Relaxed structures from a DFT study of randomly placed Al atoms on Ti sites in Al3Ti (I4/mmm); D022 structure, 3.1 per 100 lattice sites, or 12% of the Ti sites

They can include metastable forms, forms that only their symmetry keeps from distorting, and reference structures, such as a clean host or a free molecule. Many lattices were held, and may come from another functional. Learned potentials proposed many of the starting structures, and made any amorphous part.

A periodic cell (150 Al and 42 Ti atoms), relaxed in PBEsol with the lattice free:
192
Lattice="-7.7143 7.7023 -8.4521 3.862 11.5453 8.4404 11.5653 3.8563 -8.4418" pbc="T T T"
Al 1.941 11.545 -14.767
Al 7.664 7.744 -12.67
Ti 5.768 9.644 -12.676
Al 3.865 11.552 -12.677
Ti 1.937 13.459 -12.653
Ti 5.782 13.463 -12.685
Al 3.819 15.37 -12.671
Ti 1.966 9.612 -12.64
Al 0.069 11.531 -12.616
Al 0.067 9.573 -10.564
Al 7.691 9.643 -10.559
Al 2.011 11.54 -10.556
Al 5.782 11.564 -10.559
Al 0.067 13.5 -10.563
Al 3.865 13.488 -10.56
Al 7.723 13.477 -10.578
Al 5.788 15.365 -10.575
Al 1.96 7.667 -10.541
Al 5.783 7.706 -10.545
Al 3.877 9.609 -10.539
Al 9.639 5.773 -8.468
Ti -3.861 7.691 -8.496
Ti -0.011 7.701 -8.482
Al -1.941 9.61 -8.503
Al 9.628 13.496 -8.456
Ti 3.907 15.436 -8.473
Ti 7.697 15.422 -8.493
Al 5.79 17.338 -8.484
Ti 7.701 19.239 -8.5
Al 5.792 21.172 -8.451
Al 5.786 5.776 -8.401
Ti 3.897 7.67 -8.396
Ti 7.708 7.679 -8.434
Al 1.991 9.574 -8.431
Al 5.796 9.63 -8.435
Al 9.617 9.637 -8.442
Al 0.093 11.527 -8.449
Ti 3.884 11.554 -8.431
Ti 7.708 11.564 -8.449
Al 1.986 13.522 -8.444
Al 5.793 13.48 -8.447
Al 1.938 17.331 -8.45
Ti 3.868 19.253 -8.446
Al -5.799 7.707 -6.364
Al -1.943 7.69 -6.361
Al -3.85 9.6 -6.371
Al -5.799 11.493 -6.37
Al -1.953 11.53 -6.374
Al -3.826 13.442 -6.391
Al 0.017 13.511 -6.371
Al 1.953 15.413 -6.358
Al 0.011 17.324 -6.354
Al 7.704 21.176 -6.353
Al 5.803 3.847 -6.316
Al -3.878 5.786 -6.346
Al -0.002 5.802 -6.331
Al 3.806 5.79 -6.299
Al 7.777 5.766 -6.307
Al 11.548 5.764 -6.335
Al 1.939 7.718 -6.324
Al 5.793 7.739 -6.309
Al 9.632 7.702 -6.32
Al 0.007 9.571 -6.343
Al 3.871 9.622 -6.315
Al 7.724 9.64 -6.318
Al 11.507 9.622 -6.345
Al 1.995 11.555 -6.331
Al 5.789 11.556 -6.327
Al 9.621 11.574 -6.331
Al 3.884 13.498 -6.345
Al 7.698 13.484 -6.339
Al 5.803 15.406 -6.343
Al 9.612 15.409 -6.337
Al 3.889 17.317 -6.34
Al 7.719 17.326 -6.345
Al 1.944 19.205 -6.34
Al 5.807 19.231 -6.336
Al 9.622 19.265 -6.344
Al 3.936 21.164 -6.326
Ti -1.907 9.624 -4.27
Al -3.842 11.518 -4.257
Al 0.003 11.556 -4.265
Ti -1.91 13.475 -4.318
Ti 1.926 13.474 -4.253
Al 3.769 3.849 -4.199
Al 0.01 3.885 -4.219
Al 5.791 5.742 -4.207
Ti -1.948 5.786 -4.223
Ti 1.905 5.83 -4.19
Al -3.859 7.703 -4.235
Al -0.018 7.706 -4.224
Al 3.852 7.729 -4.181
Al 7.732 7.721 -4.213
Ti 1.916 9.644 -4.216
Ti 9.637 9.648 -4.22
Al 13.458 9.604 -4.236
Ti 5.779 9.662 -4.189
Al 3.865 11.577 -4.217
Al 7.715 11.566 -4.215
Al 11.53 11.586 -4.222
Ti 5.801 13.492 -4.213
Ti 9.609 13.487 -4.213
Al 0.005 15.4 -4.243
Al 3.873 15.393 -4.223
Al 7.716 15.401 -4.216
Al 11.536 15.379 -4.22
Ti 1.94 17.292 -4.236
Ti 5.808 17.305 -4.221
Ti 9.622 17.324 -4.213
Al -0.028 19.206 -4.244
Al 3.893 19.215 -4.225
Al 7.724 19.243 -4.223
Al 1.919 21.161 -4.23
Al -3.815 13.476 -2.151
Al -1.924 15.392 -2.152
Al -3.843 17.303 -2.153
Al 0.028 1.914 -2.108
Al 3.778 1.906 -2.123
Al 5.768 3.838 -2.114
Al -1.942 3.894 -2.097
Al 1.889 3.864 -2.114
Al -0.007 5.781 -2.098
Al 3.8 5.763 -2.113
Al -1.928 7.698 -2.113
Al 1.861 7.733 -2.11
Al 9.659 7.718 -2.116
Al 5.814 7.755 -2.116
Al 11.533 9.641 -2.11
Al -0.013 9.652 -2.113
Al 3.841 9.709 -2.112
Al 7.74 9.653 -2.104
Al -1.93 11.553 -2.149
Al 1.902 11.584 -2.112
Al 5.803 11.583 -2.089
Al 9.638 11.576 -2.101
Al 13.492 11.602 -2.121
Al -0.01 13.487 -2.134
Al 3.852 13.481 -2.104
Al 7.718 13.489 -2.088
Al 11.542 13.476 -2.115
Al 13.491 15.345 -2.106
Al 1.927 15.393 -2.121
Al 5.794 15.392 -2.093
Al 9.634 15.392 -2.096
Al -0.002 17.297 -2.138
Al 3.871 17.307 -2.116
Al 7.737 17.309 -2.088
Al 11.516 17.322 -2.092
Al 1.921 19.188 -2.13
Al 5.795 5.777 -0.063
Al 1.916 1.904 -0.007
Ti -0.024 3.838 0.003
Ti 3.839 3.832 -0.044
Al 1.906 5.76 0.035
Ti -0.02 7.697 0.026
Ti 7.732 7.715 -0.039
Al 3.84 7.764 -0.015
Al 1.876 9.672 -0.004
Al 5.823 9.676 -0.017
Ti -0.021 11.593 0.004
Ti 3.833 11.587 0.02
Ti 7.748 11.588 0.031
Al -1.937 13.482 -0.023
Al 1.915 13.485 0.021
Al 5.79 13.485 0.003
Al 9.662 13.47 0.039
Ti 0.002 15.387 0.013
Ti 3.838 15.387 0.024
Ti 11.568 15.403 0.042
Al -1.931 17.315 -0.021
Al 1.925 17.319 -0.015
Al 5.786 17.316 0.001
Ti 7.745 15.398 0.076
Al 1.876 7.739 2.098
Al 5.828 7.708 2.072
Al -0.043 9.641 2.108
Al 3.859 9.671 2.106
Al 1.902 11.516 2.1
Al 5.793 11.534 2.112
Al -0.062 13.481 2.101
Al 3.89 13.474 2.109
Al 7.657 13.467 2.129
Al 5.765 15.415 2.134
Al 1.924 15.456 2.104
Al 3.868 7.694 4.16
Ti 1.929 9.61 4.193
Ti 5.776 9.592 4.182
Al 3.866 11.518 4.215
Ti 5.754 13.449 4.217
Al 1.905 13.493 4.222
Al 5.774 11.508 6.306
Ti 3.845 11.543 8.405

A periodic cell (150 Al and 42 Ti atoms), relaxed in PBEsol with the lattice free:
192
Lattice="13.4875 -1.9371 -4.2149 -1.936 5.7765 -12.6579 5.7734 13.4837 4.2268" pbc="T T T"
Al 9.623 3.9 -14.751
Al 11.549 5.809 -14.758
Al 13.464 7.726 -14.779
Al 7.682 5.789 -14.741
Al 7.683 3.871 -12.652
Al 11.557 3.882 -12.658
Al 1.892 5.795 -12.654
Al 11.564 7.706 -12.657
Ti 13.465 9.638 -12.66
Al 15.388 11.541 -12.657
Al 11.538 11.553 -12.651
Ti 5.762 5.789 -12.594
Ti 9.614 5.821 -12.628
Al 7.686 7.713 -12.624
Al 3.85 7.751 -12.65
Ti 5.789 9.641 -12.629
Ti 9.608 9.619 -12.621
Ti 13.484 13.475 -12.613
Al 15.394 15.39 -12.615
Ti 17.293 17.312 -12.616
Al 13.446 3.864 -10.568
Al 1.9 7.773 -10.551
Al 3.832 9.671 -10.559
Al 1.902 11.569 -10.566
Al 3.825 13.484 -10.553
Al 11.611 1.9 -10.547
Al 5.806 3.822 -10.54
Al 9.645 3.886 -10.545
Al -0.051 5.807 -10.533
Al 3.852 5.808 -10.534
Al 7.699 5.751 -10.542
Al 11.56 5.791 -10.54
Al 5.723 7.73 -10.542
Al 9.669 7.717 -10.543
Al 13.464 7.727 -10.537
Al 11.541 9.641 -10.53
Al 15.391 9.627 -10.539
Al 7.698 9.695 -10.54
Al 13.46 11.537 -10.529
Al 5.76 11.581 -10.54
Al 9.621 11.562 -10.532
Al 15.392 13.415 -10.533
Al 7.703 13.488 -10.537
Al 11.535 13.466 -10.527
Al 5.753 15.4 -10.532
Al 9.637 15.397 -10.523
Al 13.426 15.401 -10.526
Al 11.543 17.331 -10.504
Al 9.652 1.898 -8.461
Ti 7.748 3.791 -8.466
Ti 11.548 3.815 -8.471
Al 3.854 3.754 -8.432
Ti 0.027 3.872 -8.438
Al 9.652 5.749 -8.435
Al 1.925 5.783 -8.445
Al 5.773 5.751 -8.449
Al 13.437 5.81 -8.429
Ti 0.022 7.713 -8.444
Ti 3.781 7.715 -8.447
Al 7.708 7.726 -8.434
Ti 11.528 7.736 -8.405
Ti 15.402 7.711 -8.432
Al 13.48 9.625 -8.428
Al 1.905 9.668 -8.445
Al 5.721 9.657 -8.442
Al 9.637 9.66 -8.389
Ti 11.536 11.532 -8.4
Ti 15.408 11.528 -8.426
Ti 3.821 11.586 -8.446
Ti 7.702 11.555 -8.408
Al 13.442 13.432 -8.429
Al 5.762 13.486 -8.44
Al 9.626 13.472 -8.437
Ti 3.807 15.401 -8.405
Ti 7.703 15.402 -8.409
Ti 11.536 15.4 -8.4
Al 15.391 15.37 -8.432
Al 5.738 17.3 -8.43
Al 9.632 17.321 -8.382
Al 3.861 5.79 -6.355
Al 13.455 -0.012 -6.33
Al 3.866 1.834 -6.306
Al 7.743 1.896 -6.328
Al 11.549 1.902 -6.338
Al 1.884 3.798 -6.325
Al 5.821 3.795 -6.341
Al 9.648 3.829 -6.34
Al 13.435 3.839 -6.34
Al 7.703 5.721 -6.348
Al 11.555 5.764 -6.337
Al 15.408 5.811 -6.336
Al 5.73 7.704 -6.344
Al 9.667 7.672 -6.314
Al 13.476 7.692 -6.32
Al 1.908 7.768 -6.345
Al 11.6 9.633 -6.308
Al 15.406 9.606 -6.318
Al 3.834 9.657 -6.338
Al 7.664 9.679 -6.321
Al 13.493 11.539 -6.313
Al 5.748 11.568 -6.331
Al 9.633 11.605 -6.313
Al 15.418 13.411 -6.321
Al 3.835 13.468 -6.316
Al 7.675 13.471 -6.311
Al 11.583 13.453 -6.308
Al 9.636 15.331 -6.32
Al 5.758 15.377 -6.311
Al 13.457 15.387 -6.313
Al 3.879 17.329 -6.319
Al 7.649 17.289 -6.317
Al 3.866 3.838 -4.267
Ti 5.787 5.761 -4.295
Al 7.692 7.691 -4.266
Al 7.726 -0.014 -4.202
Al 11.563 0.006 -4.207
Ti 1.941 1.893 -4.217
Ti 5.778 1.9 -4.209
Ti 9.638 1.916 -4.206
Ti 13.478 1.954 -4.249
Al -0.021 3.81 -4.224
Al 7.71 3.831 -4.223
Al 11.545 3.849 -4.213
Ti 13.504 5.743 -4.235
Al 1.884 5.809 -4.235
Ti 9.618 5.766 -4.246
Al 3.862 7.73 -4.231
Al 11.588 7.667 -4.209
Al 15.412 7.686 -4.202
Ti 5.781 9.633 -4.247
Ti 13.504 9.617 -4.195
Ti 17.331 9.605 -4.197
Al 9.655 9.655 -4.198
Al 3.843 11.545 -4.212
Al 15.418 11.526 -4.197
Al 7.676 11.575 -4.205
Al 11.608 11.58 -4.186
Ti 5.751 13.452 -4.206
Ti 9.634 13.466 -4.191
Ti 13.545 13.469 -4.224
Ti 17.308 13.46 -4.236
Al 7.659 15.346 -4.203
Al 3.875 15.379 -4.209
Al 11.604 15.351 -4.197
Al 5.82 -0.003 -2.093
Al 7.712 1.941 -2.09
Al 11.547 1.933 -2.098
Al 3.857 1.971 -2.126
Al 1.913 3.816 -2.124
Al 5.798 3.848 -2.127
Al 13.482 3.848 -2.106
Al 9.628 3.859 -2.104
Al 3.893 5.773 -2.138
Al 7.7 5.775 -2.132
Al 11.564 5.764 -2.113
Al 15.41 5.763 -2.106
Al 5.784 7.704 -2.142
Al 9.629 7.656 -2.116
Al 13.497 7.684 -2.099
Al 17.322 7.685 -2.098
Al 3.861 9.629 -2.117
Al 7.667 9.628 -2.104
Al 11.611 9.626 -2.091
Al 15.413 9.611 -2.081
Al 17.33 11.532 -2.086
Al 5.767 11.551 -2.104
Al 9.641 11.604 -2.081
Al 13.517 11.552 -2.084
Al 3.845 13.451 -2.108
Al 7.682 13.464 -2.096
Al 11.595 13.467 -2.093
Al 15.427 13.462 -2.089
Al 5.764 15.365 -2.104
Ti 3.83 3.898 -0.051
Al 1.884 1.958 -0.009
Al 1.918 5.784 -0.034
Al 5.791 5.789 -0.014
Al 9.635 5.783 0.002
Ti 3.833 7.69 -0.037
Ti 7.718 7.721 -0.032
Ti 11.547 7.71 -0.021
Al 5.764 9.622 0.008
Al 9.635 9.623 -0.017
Al 13.488 9.625 0.019
Ti 7.718 11.542 0.021
Ti 11.545 11.551 0.03
Al 5.763 13.466 0.019
Ti 15.43 11.54 0.054
Al 9.632 13.469 0.058
Al 5.755 11.531 2.128
Al 9.634 11.498 2.127
Al 7.653 13.478 2.12

A periodic cell (150 Al and 42 Ti atoms), relaxed in PBEsol with the lattice free:
192
Lattice="-1.9241 -13.478 -4.2221 13.4884 -1.9352 -4.2003 5.8086 -5.7855 12.6792" pbc="T T T"
Al 9.618 -15.419 -6.353
Al 7.693 -13.503 -6.336
Al 11.536 -13.505 -6.337
Al 9.604 -11.588 -6.335
Al 11.51 -9.681 -6.319
Al 11.542 -7.712 -4.256
Ti 9.628 -5.769 -4.281
Ti 13.464 -17.301 -4.222
Al 7.707 -15.415 -4.221
Al 11.544 -15.408 -4.218
Ti 1.955 -13.488 -4.213
Ti 5.784 -13.497 -4.186
Ti 9.612 -13.513 -4.223
Ti 13.475 -13.496 -4.202
Al 7.709 -11.571 -4.212
Al 11.513 -11.609 -4.227
Al 3.87 -11.547 -4.211
Al 13.492 -9.716 -4.197
Ti 5.799 -9.638 -4.198
Ti 9.616 -9.634 -4.243
Al 7.704 -7.708 -4.203
Al 11.544 -3.848 -4.249
Al 11.545 -17.316 -2.114
Al 5.856 -15.403 -2.096
Al 9.621 -15.415 -2.098
Al 13.473 -15.391 -2.099
Al -0.01 -13.47 -2.124
Al 7.725 -13.476 -2.092
Al 11.534 -13.502 -2.105
Al 3.883 -13.428 -2.108
Al 1.938 -11.563 -2.092
Al 5.821 -11.551 -2.084
Al 9.629 -11.569 -2.112
Al 13.483 -11.624 -2.079
Al 0.006 -9.689 -2.111
Al 3.888 -9.658 -2.067
Al 7.73 -9.624 -2.097
Al 11.507 -9.645 -2.115
Al 2.006 -7.733 -2.069
Al 5.801 -7.719 -2.074
Al 9.642 -7.691 -2.125
Al 13.442 -7.678 -2.137
Al 3.9 -5.801 -2.062
Al 7.712 -5.785 -2.096
Al 11.537 -5.758 -2.133
Al 5.803 -3.873 -2.085
Al 9.624 -3.85 -2.119
Al 13.467 -3.84 -2.123
Al 7.701 -1.939 -2.102
Ti -0.005 -3.834 -0.07
Al 9.643 -17.344 0.014
Al 13.475 -17.316 0.011
Ti 7.738 -15.405 0.023
Ti 11.545 -15.414 0.013
Al 3.912 -15.335 0.016
Al 1.903 -13.45 0.002
Al 9.642 -13.477 0.017
Al 13.478 -13.504 0.022
Al 5.86 -13.442 0.032
Ti 3.899 -11.582 0.035
Ti 11.552 -11.559 -0.018
Ti 7.742 -11.536 0.03
Al 1.984 -9.683 0.035
Al 13.47 -9.664 -0.027
Al 5.808 -9.637 0.041
Al 9.641 -9.627 0.016
Ti 7.726 -7.715 0.029
Ti 11.563 -7.711 -0.042
Al 15.37 -7.674 0.01
Al 5.809 -5.795 0.04
Al 9.637 -5.783 0.005
Al 13.445 -5.725 -0.016
Ti 7.713 -3.852 0.048
Ti 11.534 -3.838 -0.007
Al 1.938 -1.914 -0.021
Al 5.804 -1.932 0.048
Ti 15.429 -11.575 0.062
Ti 3.891 -7.715 0.081
Al 1.956 -5.782 0.056
Ti 3.881 -3.839 0.056
Al 13.482 -19.26 2.097
Al 7.765 -17.331 2.137
Al 11.57 -17.341 2.12
Al 15.407 -17.348 2.129
Al 1.899 -15.37 2.111
Al 5.874 -15.395 2.148
Al 9.658 -15.407 2.13
Al 13.477 -15.441 2.126
Al 7.751 -13.466 2.142
Al 11.567 -13.496 2.123
Al 15.347 -13.507 2.129
Al 1.947 -11.56 2.127
Al 9.654 -11.553 2.137
Al 13.454 -11.561 2.117
Al 15.369 -9.669 2.132
Al 11.562 -9.635 2.11
Al 1.976 -7.761 2.134
Al 9.652 -7.712 2.131
Al 13.427 -7.697 2.112
Al 11.559 -5.772 2.105
Al 15.393 -5.727 2.11
Al 9.64 -3.874 2.136
Al 1.926 -3.801 2.097
Al 3.823 -1.904 2.12
Al 3.89 -13.418 2.153
Al 5.83 -11.552 2.159
Al 3.898 -9.653 2.161
Al 7.74 -9.629 2.16
Al 5.803 -7.725 2.173
Al 3.906 -5.789 2.157
Al 7.732 -5.807 2.153
Al 5.815 -3.887 2.153
Al 11.583 -19.278 4.239
Al 15.427 -19.268 4.229
Ti 13.481 -17.362 4.237
Ti 1.918 -17.272 4.161
Ti 5.824 -17.294 4.221
Al 15.389 -15.461 4.241
Al 3.879 -15.403 4.206
Al 11.581 -15.427 4.244
Ti 1.957 -13.486 4.228
Ti 9.68 -13.496 4.245
Ti 13.474 -13.51 4.23
Al 11.574 -11.561 4.24
Al 15.33 -11.54 4.219
Ti 13.454 -9.599 4.197
Al 11.565 -7.702 4.235
Al 15.432 -7.711 4.191
Ti 13.497 -5.794 4.2
Al 7.752 -3.872 4.243
Al 3.876 -3.828 4.234
Ti 17.371 -17.351 4.267
Ti 9.683 -17.33 4.25
Al 7.761 -15.402 4.256
Ti 5.799 -13.487 4.265
Al 17.289 -13.49 4.252
Al 3.88 -11.563 4.275
Al 7.751 -11.578 4.262
Ti 9.654 -9.628 4.279
Al 3.877 -7.708 4.288
Al 7.746 -7.722 4.274
Ti 5.834 -5.821 4.307
Ti 9.653 -5.806 4.268
Ti 5.818 -9.642 4.355
Al 3.88 -17.296 6.322
Al 13.498 -15.447 6.35
Al 3.869 -13.553 6.344
Al 15.345 -13.499 6.345
Al 13.481 -11.562 6.332
Al 15.365 -9.624 6.314
Al 13.492 -7.698 6.329
Al 17.353 -7.647 6.314
Al 3.885 -5.74 6.344
Al 9.681 -19.258 6.361
Al 11.591 -17.353 6.361
Al 7.768 -17.318 6.359
Al 5.829 -15.409 6.368
Al 9.686 -15.412 6.369
Al 7.765 -13.516 6.379
Al 11.597 -13.508 6.358
Al 5.863 -11.612 6.382
Al 9.691 -11.597 6.376
Al 17.352 -11.595 6.351
Al 3.865 -9.662 6.351
Al 7.771 -9.711 6.389
Al 11.586 -9.643 6.364
Al 5.833 -7.712 6.369
Al 9.717 -7.711 6.365
Al 11.589 -5.78 6.357
Al 7.758 -5.71 6.36
Al 5.805 -3.854 6.351
Al 3.928 -7.77 8.447
Ti 15.438 -7.728 8.409
Al 5.784 -5.704 8.445
Al 5.818 -17.34 8.457
Ti 7.749 -15.406 8.505
Al 5.82 -13.5 8.512
Al 9.705 -13.517 8.486
Ti 7.794 -11.646 8.521
Ti 11.604 -11.579 8.48
Al 5.896 -9.727 8.486
Al 9.693 -9.678 8.486
Al 13.505 -9.642 8.465
Al 7.768 -7.676 8.481
Ti 11.595 -7.718 8.48
Al 9.701 -5.743 8.478
Al 5.863 -11.574 10.584
Al 7.789 -9.706 10.605
Al 5.84 -7.708 10.559
Al 9.732 -7.705 10.603
Al 7.753 -5.704 10.569
Ti 5.796 -5.798 12.593
